Relaxed structures from a DFT study of Fe on Si's site at the 90° Shockley partial in Si (Fd-3m)

They can include metastable forms and reference structures, such as a clean host or a free molecule. Learned potentials proposed many of the starting structures, and made any amorphous part.

The defect in the dipole's cell (FeSi575, charge -1, net moment 3 μB), relaxed in r2SCAN:
576
Lattice="18.8602 -18.9094 0.0129 21.0645 18.9094 -0.0214 0 0 15.3992" pbc="T T T"
Si 19.638 -16.151 0.019
Si 21.827 -15.351 0.019
Si 15.078 -12.985 0.011
Si 21.737 -12.994 0.013
Si 17.298 -12.196 0.014
Si 23.922 -12.167 0.012
Si 10.553 -9.856 0.01
Si 17.266 -9.831 0.011
Si 23.896 -9.827 0.008
Si 19.491 -9.05 0.01
Si 19.523 -6.689 0.011
Si 28.333 -5.956 0.017
Si 8.257 -5.884 0.009
Si 15.072 -5.891 0.004
Si 21.75 -5.902 0.009
Si 28.365 -3.621 0.027
Si 34.769 -3.606 0.002
Si 15.17 -3.526 0.003
Si 21.858 -3.542 0.009
Si 3.671 -2.76 0.021
Si 17.445 -2.753 0.005
Si 24.093 -2.755 0.004
Si 17.747 -0.404 0.013
Si 1.072 0.395 0.035
Si 19.988 0.397 -0.002
Si 20.272 2.747 0.007
Si 34.025 2.737 0.009
Si 7.341 2.789 0.001
Si 13.748 2.894 0.017
Si 22.527 3.536 0.009
Si 15.958 3.607 0.008
Si 36.234 3.559 -0.005
Si 29.379 5.821 0.009
Si 16.018 5.943 0.01
Si 22.627 5.896 0.004
Si 18.229 6.713 0.004
Si 24.875 6.665 0.01
Si 31.62 6.657 -0.006
Si 24.897 9.035 0.004
Si 11.642 9.062 -0.008
Si 18.245 9.06 0.007
Si 13.843 9.837 0.027
Si 20.455 9.85 0
Si 27.132 9.821 0.014
Si 20.414 12.206 -0.001
Si 27.101 12.198 0.001
Si 16.001 12.963 -0.003
Si 22.625 12.993 -0.004
Si 22.526 15.352 -0.004
Si 18.075 16.142 -0.003
Si 30.549 -2.811 0.134
Si 3.339 -0.4 0.083
Si 7.627 0.426 0.072
Si 29.385 3.425 0.053
Si 13.81 12.173 0.063
Si 13.351 0.613 0.263
Si 30.911 -0.504 0.566
Si 11.137 0.615 1.254
Si 33.156 -0.554 1.697
Si 11.719 -3.423 1.805
Si 10.581 2.867 1.76
Si 16.319 -16.141 1.94
Si 18.521 -15.345 1.944
Si 18.422 -12.988 1.938
Si 25.025 -12.962 1.923
Si 13.923 -12.217 1.935
Si 20.629 -12.201 1.936
Si 13.909 -9.836 1.928
Si 20.597 -9.845 1.933
Si 27.186 -9.822 1.908
Si 29.403 -9.096 1.928
Si 9.433 -9.042 1.94
Si 16.145 -9.045 1.938
Si 22.804 -9.049 1.934
Si 29.392 -6.777 1.937
Si 16.174 -6.673 1.94
Si 22.832 -6.701 1.933
Si 9.434 -6.638 1.928
Si 18.42 -5.9 1.937
Si 25.046 -5.924 1.926
Si 11.686 -5.822 1.868
Si 25.133 -3.578 1.928
Si 4.827 -3.538 1.949
Si 18.524 -3.537 1.94
Si 33.682 -2.837 1.929
Si 14.057 -2.699 1.908
Si 20.775 -2.75 1.931
Si 27.861 -0.529 1.9
Si 21.063 -0.399 1.913
Si 23.34 0.379 1.863
Si 37.685 0.405 1.92
Si 30.551 2.585 1.944
Si 23.646 2.729 1.917
Si 4.075 2.759 1.934
Si 16.974 2.757 1.936
Si 19.202 3.546 1.933
Si 25.95 3.462 1.916
Si 32.783 3.475 1.916
Si 6.226 3.605 1.905
Si 12.715 3.73 1.921
Si 26.007 5.844 1.919
Si 19.302 5.902 1.929
Si 32.761 5.857 1.914
Si 12.737 6.037 1.931
Si 14.951 6.744 1.934
Si 21.529 6.694 1.927
Si 8.343 6.765 1.862
Si 28.273 9.014 1.935
Si 14.949 9.073 1.945
Si 21.556 9.055 1.926
Si 23.783 9.839 1.925
Si 17.148 9.856 1.93
Si 17.104 12.201 1.929
Si 23.752 12.206 1.923
Si 19.298 12.994 1.923
Si 25.976 13.004 1.925
Si 19.192 15.345 1.917
Si 21.381 16.143 1.917
Si 21.061 18.502 1.928
Si 31.569 -5.971 2.016
Si 27.345 -2.824 1.958
Si 7.052 -2.708 1.956
Si 14.534 -0.372 2.009
Si 4.473 0.411 2.002
Si 16.753 0.403 1.961
Si 28.269 6.61 1.953
Si 31.513 -3.637 2.086
Si 6.787 -0.341 2.107
Fe 29.991 0.359 2.5
Si 11.235 -0.342 3.463
Si 26.618 0.306 3.738
Si 34.199 0.351 3.681
Si 9.47 3.681 3.695
Si 26.09 -9.072 3.841
Si 12.778 -9.027 3.845
Si 12.792 -6.628 3.824
Si 24.081 -2.761 3.846
Si 10.657 -2.648 3.753
Si 24.358 -0.411 3.801
Si 36.526 -0.408 3.784
Si 1.09 0.402 3.846
Si 33.986 2.724 3.821
Si 13.69 2.783 3.827
Si 22.541 3.532 3.839
Si 36.211 3.536 3.839
Si 22.639 5.897 3.844
Si 9.452 6.006 3.764
Si 31.614 6.635 3.847
Si 24.89 6.669 3.838
Si 18.234 9.043 3.849
Si 24.915 9.048 3.842
Si 27.154 9.851 3.849
Si 20.405 12.196 3.847
Si 27.145 12.245 3.844
Si 22.614 12.983 3.845
Si 22.508 15.34 3.84
Si 18.08 16.155 3.835
Si 19.644 -16.147 3.869
Si 21.831 -15.345 3.87
Si 15.068 -13.004 3.857
Si 21.734 -12.994 3.862
Si 17.291 -12.211 3.862
Si 23.927 -12.197 3.857
Si 10.549 -9.872 3.861
Si 23.891 -9.855 3.856
Si 17.265 -9.845 3.858
Si 19.489 -9.059 3.858
Si 19.523 -6.699 3.856
Si 26.093 -6.745 3.854
Si 28.309 -6.04 3.864
Si 15.055 -5.866 3.863
Si 21.747 -5.906 3.856
Si 8.32 -5.805 3.862
Si 28.321 -3.735 3.876
Si 34.779 -3.585 3.866
Si 15.129 -3.49 3.869
Si 21.855 -3.55 3.851
Si 8.306 -3.39 3.853
Si 3.646 -2.769 3.863
Si 17.423 -2.74 3.866
Si 3.324 -0.408 3.87
Si 17.731 -0.391 3.92
Si 13.433 0.426 3.901
Si 20.005 0.395 3.869
Si 27.045 2.645 3.856
Si 20.285 2.747 3.853
Si 7.296 2.89 3.856
Si 29.398 3.328 3.901
Si 15.907 3.556 3.856
Si 29.381 5.761 3.89
Si 15.995 5.909 3.858
Si 18.211 6.691 3.851
Si 11.644 6.772 3.852
Si 11.637 9.092 3.859
Si 13.85 9.832 3.873
Si 20.444 9.839 3.85
Si 13.823 12.158 3.9
Si 16.001 12.977 3.856
Si 30.431 -2.815 4.042
Si 7.702 0.6 4.123
Si 29.823 -0.585 4.651
Si 9.906 0.606 5.124
Si 27.65 -0.636 5.6
Si 10.448 2.849 5.628
Si 11.708 -3.433 5.739
Si 33.384 -0.425 5.727
Si 23.335 0.392 5.748
Si 37.674 0.395 5.703
Si 8.358 6.745 5.715
Si 21.085 18.509 5.741
Si 16.299 -16.153 5.786
Si 18.507 -15.358 5.793
Si 18.414 -12.999 5.789
Si 25.024 -12.948 5.796
Si 13.94 -12.205 5.782
Si 20.622 -12.211 5.789
Si 20.586 -9.856 5.786
Si 13.916 -9.829 5.769
Si 27.195 -9.832 5.761
Si 22.793 -9.066 5.78
Si 29.401 -9.069 5.797
Si 9.429 -9.049 5.785
Si 16.151 -9.046 5.78
Si 16.182 -6.679 5.777
Si 22.811 -6.722 5.783
Si 29.397 -6.749 5.807
Si 9.431 -6.647 5.784
Si 25.019 -5.955 5.778
Si 31.596 -5.991 5.844
Si 18.426 -5.904 5.78
Si 11.679 -5.83 5.762
Si 4.811 -3.555 5.778
Si 25.073 -3.624 5.783
Si 18.535 -3.544 5.778
Si 27.276 -2.918 5.784
Si 20.786 -2.751 5.776
Si 33.689 -2.785 5.789
Si 7.021 -2.711 5.769
Si 14.017 -2.693 5.817
Si 21.086 -0.402 5.78
Si 4.312 0.405 5.821
Si 16.596 0.409 5.844
Si 23.627 2.743 5.769
Si 4.079 2.77 5.782
Si 16.962 2.752 5.783
Si 19.199 3.539 5.773
Si 25.911 3.499 5.752
Si 32.855 3.507 5.783
Si 6.236 3.627 5.8
Si 12.662 3.583 5.754
Si 12.706 5.928 5.761
Si 19.301 5.899 5.774
Si 25.99 5.87 5.768
Si 32.784 5.88 5.77
Si 28.248 6.637 5.781
Si 14.917 6.701 5.781
Si 21.531 6.684 5.769
Si 14.933 9.043 5.793
Si 21.556 9.046 5.771
Si 28.264 9.03 5.776
Si 17.14 9.825 5.773
Si 23.783 9.827 5.768
Si 17.107 12.17 5.766
Si 23.747 12.194 5.766
Si 19.295 12.991 5.769
Si 25.968 12.989 5.766
Si 19.196 15.349 5.761
Si 21.388 16.145 5.764
Si 31.563 -3.667 5.887
Si 6.522 -0.376 5.882
Si 14.271 -0.333 5.946
Si 30.64 2.658 5.88
Si 31.208 0.354 6.239
Si 9.811 -0.374 7.311
Si 10.404 -2.682 7.596
Si 26.734 0.325 7.572
Si 34.501 0.367 7.612
Si 9.466 3.672 7.587
Si 9.444 5.995 7.641
Si 19.641 -16.151 7.717
Si 21.829 -15.35 7.719
Si 15.072 -12.996 7.712
Si 21.739 -12.993 7.713
Si 17.292 -12.202 7.715
Si 23.924 -12.164 7.712
Si 10.548 -9.866 7.713
Si 17.262 -9.837 7.711
Si 23.899 -9.823 7.708
Si 12.784 -9.051 7.695
Si 19.487 -9.053 7.711
Si 26.107 -9.042 7.686
Si 12.813 -6.665 7.673
Si 19.518 -6.692 7.711
Si 26.127 -6.703 7.701
Si 8.255 -5.884 7.707
Si 15.07 -5.894 7.704
Si 21.744 -5.904 7.708
Si 28.34 -5.937 7.726
Si 28.383 -3.593 7.735
Si 34.797 -3.629 7.686
Si 8.179 -3.511 7.697
Si 15.169 -3.528 7.703
Si 21.847 -3.544 7.71
Si 3.67 -2.761 7.717
Si 17.444 -2.754 7.703
Si 24.079 -2.758 7.703
Si 17.75 -0.404 7.709
Si 24.43 -0.412 7.651
Si 36.712 -0.408 7.668
Si 1.072 0.394 7.728
Si 19.994 0.397 7.687
Si 20.273 2.748 7.701
Si 27.026 2.684 7.667
Si 34.015 2.706 7.709
Si 7.341 2.788 7.701
Si 13.75 2.894 7.715
Si 29.337 3.426 7.729
Si 22.528 3.536 7.695
Si 36.223 3.548 7.704
Si 15.96 3.608 7.705
Si 29.362 5.822 7.711
Si 16.019 5.944 7.706
Si 22.627 5.896 7.698
Si 31.609 6.641 7.693
Si 11.649 6.736 7.683
Si 18.23 6.713 7.701
Si 24.875 6.664 7.696
Si 24.896 9.034 7.697
Si 11.645 9.058 7.691
Si 18.245 9.061 7.702
Si 13.849 9.827 7.724
Si 20.456 9.848 7.696
Si 27.131 9.819 7.703
Si 20.414 12.205 7.694
Si 27.1 12.197 7.696
Si 16.015 12.945 7.69
Si 22.625 12.991 7.693
Si 22.525 15.351 7.69
Si 18.094 16.136 7.69
Si 3.339 -0.401 7.779
Si 7.625 0.425 7.772
Si 13.822 12.16 7.755
Si 30.595 -2.846 7.856
Si 13.354 0.612 7.962
Si 31.15 -0.612 8.405
Si 11.138 0.615 8.953
Si 33.345 -0.605 9.393
Si 11.719 -3.422 9.504
Si 10.583 2.866 9.459
Si 16.326 -16.144 9.639
Si 18.526 -15.345 9.643
Si 18.424 -12.988 9.637
Si 25.025 -12.964 9.622
Si 13.897 -12.254 9.635
Si 20.631 -12.199 9.636
Si 13.892 -9.861 9.627
Si 20.598 -9.843 9.632
Si 27.187 -9.825 9.607
Si 16.132 -9.061 9.637
Si 29.406 -9.102 9.626
Si 9.43 -9.04 9.638
Si 22.806 -9.044 9.634
Si 29.399 -6.784 9.634
Si 16.166 -6.685 9.64
Si 22.833 -6.694 9.632
Si 9.433 -6.635 9.627
Si 18.412 -5.906 9.637
Si 25.048 -5.913 9.625
Si 11.685 -5.821 9.567
Si 25.135 -3.562 9.628
Si 4.824 -3.538 9.647
Si 18.516 -3.542 9.64
Si 33.744 -2.899 9.635
Si 20.765 -2.752 9.632
Si 14.058 -2.698 9.607
Si 21.042 -0.399 9.619
Si 27.598 -0.436 9.594
Si 23.309 0.389 9.574
Si 37.705 0.403 9.617
Si 23.626 2.738 9.618
Si 4.075 2.758 9.633
Si 16.977 2.759 9.635
Si 32.732 3.383 9.625
Si 19.206 3.546 9.631
Si 25.921 3.485 9.615
Si 6.227 3.603 9.604
Si 12.717 3.728 9.62
Si 32.721 5.8 9.616
Si 19.303 5.903 9.628
Si 25.992 5.862 9.62
Si 12.74 6.034 9.63
Si 28.253 6.631 9.648
Si 14.953 6.74 9.634
Si 21.531 6.692 9.625
Si 8.343 6.763 9.562
Si 28.266 9.029 9.631
Si 14.954 9.068 9.645
Si 21.556 9.054 9.625
Si 23.783 9.837 9.623
Si 17.153 9.85 9.629
Si 17.111 12.194 9.629
Si 23.75 12.204 9.622
Si 19.304 12.989 9.623
Si 25.974 13.004 9.622
Si 19.201 15.34 9.616
Si 21.388 16.141 9.617
Si 21.075 18.501 9.627
Si 31.591 -6.014 9.719
Si 27.352 -2.794 9.659
Si 7.049 -2.708 9.655
Si 14.537 -0.371 9.708
Si 4.467 0.409 9.703
Si 16.758 0.404 9.659
Si 30.38 2.646 9.717
Si 31.569 -3.691 9.782
Si 6.783 -0.342 9.807
Si 29.79 0.341 10.018
Si 11.237 -0.341 11.162
Si 34.264 0.343 11.395
Si 9.47 3.679 11.394
Si 26.089 -9.075 11.538
Si 12.776 -9.028 11.543
Si 26.09 -6.748 11.549
Si 12.792 -6.628 11.522
Si 24.073 -2.761 11.548
Si 10.656 -2.647 11.452
Si 24.298 -0.406 11.529
Si 36.566 -0.413 11.493
Si 26.519 0.361 11.494
Si 33.991 2.71 11.523
Si 13.692 2.783 11.527
Si 36.213 3.535 11.532
Si 22.636 5.9 11.549
Si 9.453 6.003 11.463
Si 31.61 6.638 11.548
Si 24.885 6.672 11.549
Si 24.912 9.051 11.546
Si 27.142 12.251 11.544
Si 22.615 12.981 11.547
Si 22.508 15.339 11.544
Si 18.098 16.147 11.542
Si 19.647 -16.148 11.568
Si 21.833 -15.345 11.569
Si 15.067 -13.007 11.555
Si 21.735 -12.995 11.561
Si 17.29 -12.212 11.559
Si 23.927 -12.198 11.556
Si 10.548 -9.867 11.558
Si 23.89 -9.855 11.554
Si 17.264 -9.847 11.557
Si 19.488 -9.06 11.557
Si 19.521 -6.7 11.556
Si 28.305 -6.048 11.553
Si 15.054 -5.867 11.562
Si 21.745 -5.905 11.555
Si 8.319 -5.803 11.561
Si 28.324 -3.741 11.562
Si 34.806 -3.609 11.588
Si 15.128 -3.49 11.569
Si 21.847 -3.55 11.551
Si 8.305 -3.388 11.552
Si 3.645 -2.77 11.565
Si 17.421 -2.74 11.567
Si 3.321 -0.41 11.575
Si 17.73 -0.39 11.625
Si 1.085 0.4 11.556
Si 13.435 0.426 11.6
Si 20.003 0.397 11.581
Si 20.283 2.749 11.557
Si 26.992 2.692 11.577
Si 7.296 2.889 11.556
Si 22.538 3.535 11.551
Si 15.909 3.556 11.556
Si 29.356 5.828 11.603
Si 15.997 5.909 11.559
Si 18.213 6.691 11.553
Si 11.646 6.768 11.551
Si 18.235 9.043 11.553
Si 11.64 9.086 11.557
Si 13.856 9.818 11.578
Si 20.445 9.838 11.552
Si 27.15 9.858 11.55
Si 13.836 12.141 11.611
Si 20.406 12.195 11.551
Si 16.014 12.958 11.566
Si 30.456 -2.876 11.712
Si 29.325 3.433 11.66
Si 7.7 0.598 11.823
Si 29.885 -0.626 12.2
Si 9.907 0.605 12.823
Si 27.696 -0.626 13.242
Si 10.448 2.849 13.328
Si 11.708 -3.431 13.437
Si 33.402 -0.419 13.419
Si 37.663 0.393 13.431
Si 8.358 6.743 13.413
Si 16.302 -16.151 13.483
Si 18.509 -15.357 13.489
Si 18.415 -12.997 13.487
Si 25.023 -12.949 13.495
Si 13.945 -12.199 13.478
Si 20.623 -12.209 13.487
Si 20.588 -9.854 13.484
Si 13.918 -9.824 13.467
Si 27.194 -9.834 13.458
Si 22.795 -9.063 13.479
Si 29.401 -9.074 13.491
Si 9.43 -9.043 13.484
Si 16.153 -9.043 13.479
Si 29.396 -6.754 13.498
Si 16.183 -6.676 13.476
Si 22.815 -6.717 13.481
Si 9.432 -6.643 13.482
Si 31.594 -5.993 13.542
Si 18.427 -5.902 13.48
Si 25.024 -5.949 13.474
Si 11.679 -5.828 13.461
Si 4.812 -3.555 13.481
Si 25.083 -3.614 13.476
Si 18.535 -3.543 13.479
Si 27.292 -2.91 13.467
Si 33.681 -2.784 13.484
Si 7.021 -2.711 13.47
Si 14.017 -2.693 13.517
Si 20.786 -2.75 13.481
Si 21.084 -0.401 13.497
Si 4.312 0.404 13.523
Si 16.593 0.41 13.547
Si 23.332 0.394 13.491
Si 23.623 2.745 13.486
Si 4.078 2.769 13.482
Si 16.961 2.752 13.485
Si 19.198 3.54 13.478
Si 25.906 3.503 13.502
Si 32.864 3.519 13.475
Si 6.236 3.626 13.499
Si 12.662 3.582 13.454
Si 12.706 5.928 13.463
Si 19.3 5.9 13.478
Si 25.987 5.875 13.484
Si 32.789 5.891 13.468
Si 14.917 6.699 13.485
Si 21.53 6.686 13.475
Si 28.238 6.663 13.506
Si 14.933 9.04 13.502
Si 21.556 9.047 13.474
Si 28.259 9.048 13.482
Si 17.14 9.824 13.481
Si 23.783 9.828 13.473
Si 17.108 12.168 13.483
Si 23.747 12.195 13.469
Si 19.295 12.991 13.475
Si 25.968 12.99 13.47
Si 19.197 15.349 13.475
Si 21.389 16.145 13.472
Si 21.077 18.508 13.457
Si 31.554 -3.669 13.597
Si 6.522 -0.376 13.584
Si 14.269 -0.332 13.646
Si 30.638 2.701 13.556
Si 31.216 0.39 13.796
Si 9.812 -0.374 15.01
Si 10.405 -2.682 15.296
Si 26.863 0.278 15.313
Si 9.466 3.674 15.287
Si 9.443 5.996 15.341
Si 12.789 -9.044 15.394
Si 26.103 -9.048 15.384
Si 12.816 -6.66 15.372
Si 26.12 -6.711 15.398
Si 8.181 -3.511 15.397
Si 24.504 -0.418 15.356
Si 36.658 -0.406 15.389
Si 34.429 0.381 15.353
Si 27.079 2.654 15.382
Si 11.648 6.739 15.382
